Relaxed structures from a DFT study of gaseous Ru(C4H6)(CO); name: (butadiene)(carbonyl)ruthenium

They can include metastable forms and fragments. An ion may have rearranged or come apart. Learned potentials proposed many of the starting structures.

The neutral form of Ru(C4H6)(CO) (5 C, 6 H, 1 O and 1 Ru atoms, singlet), relaxed in ωB97X-D3(BJ):
13
pbc="F F F"
Ru -0.38 0.123 1.126
C 0.345 -1.372 -0.093
C 1.415 -0.396 0.039
C 1.102 0.948 -0.214
C -0.268 1.261 -0.588
H 0.543 -2.362 0.34
H -0.209 -1.435 -1.038
H 2.37 -0.645 0.517
H 1.817 1.729 0.071
H -0.547 2.322 -0.542
H -0.718 0.75 -1.449
C -2.198 -0.311 1.06
O -3.272 -0.613 0.772

The cation of Ru(C4H6)(CO) (5 C, 6 H, 1 O and 1 Ru atoms, charge +1, doublet), relaxed in ωB97X-D3(BJ):
13
pbc="F F F"
Ru 0.273 0.753 0.783
C 1.545 -1.049 0.301
C 1.156 -0.405 -0.864
C -0.228 -0.045 -1.089
C -1.215 -0.419 -0.144
H 0.908 -1.78 0.813
H 2.608 -1.088 0.555
H 1.911 0.072 -1.499
H -0.468 0.624 -1.922
H -1.169 -1.381 0.382
H -2.226 -0.024 -0.275
C -1.124 2.025 1.341
O -1.972 2.717 1.617

The anion of Ru(C4H6)(CO) (5 C, 6 H, 1 O and 1 Ru atoms, charge -1, doublet), relaxed in ωB97X-D3(BJ):
13
pbc="F F F"
Ru -0.466 -0.03 1.043
C 0.417 -1.449 -0.322
C 1.383 -0.413 -0.04
C 1.064 0.968 -0.143
C -0.247 1.428 -0.537
H 0.726 -2.472 -0.067
H -0.182 -1.404 -1.242
H 2.319 -0.672 0.475
H 1.777 1.679 0.298
H -0.423 2.508 -0.438
H -0.737 0.997 -1.42
C -2.241 -0.434 1.206
O -3.39 -0.706 1.189
